Relaxed crystal structures

CoNb2O6 (P42/mnm), relaxed in r2SCAN+U:
{"group": "P4_2/mnm", "cell": {"a": 4.752, "c": 9.142}, "sites": [["Co", "2a", 0, 0, 0], ["Nb", "4e", 0, 0, 0.3311], ["O", "4f", 0.3109, 0.3109, 0], ["O", "8j", 0.2958, 0.2958, 0.3239]]}

Cs6Co4O11 (C2/m), relaxed in r2SCAN+U:
{"group": "C2/m", "cell": {"a": 13.569, "b": 5.849, "c": 13.487, "beta": 117.41}, "sites": [["Cs", "4i", 0.1312, 0.5, -0.0096], ["Cs", "4i", 0.3792, 0, 0.3512], ["Cs", "4i", 0.0978, 0, 0.4072], ["Co", "4i", 0.1152, 0, 0.136], ["Co", "4i", 0.1763, 0.5, 0.299], ["O", "2a", 0, 0, 0], ["O", "4i", 0.2325, 0, 0.1167], ["O", "8j", 0.1106, 0.2496, 0.211], ["O", "4i", 0.3192, 0.5, 0.3445], ["O", "4i", 0.1438, 0.5, 0.4105]]}

Rb2Co2O5 (R-3m), relaxed in r2SCAN+U:
{"group": "R-3m", "cell": {"a": 5.726, "c": 21.142}, "sites": [["Rb", "6c", 0, 0, 0.0938], ["Co", "6c", 0, 0, 0.303], ["O", "6c", 0, 0, 0.2222], ["O", "9e", 0.5, 0, 0]]}
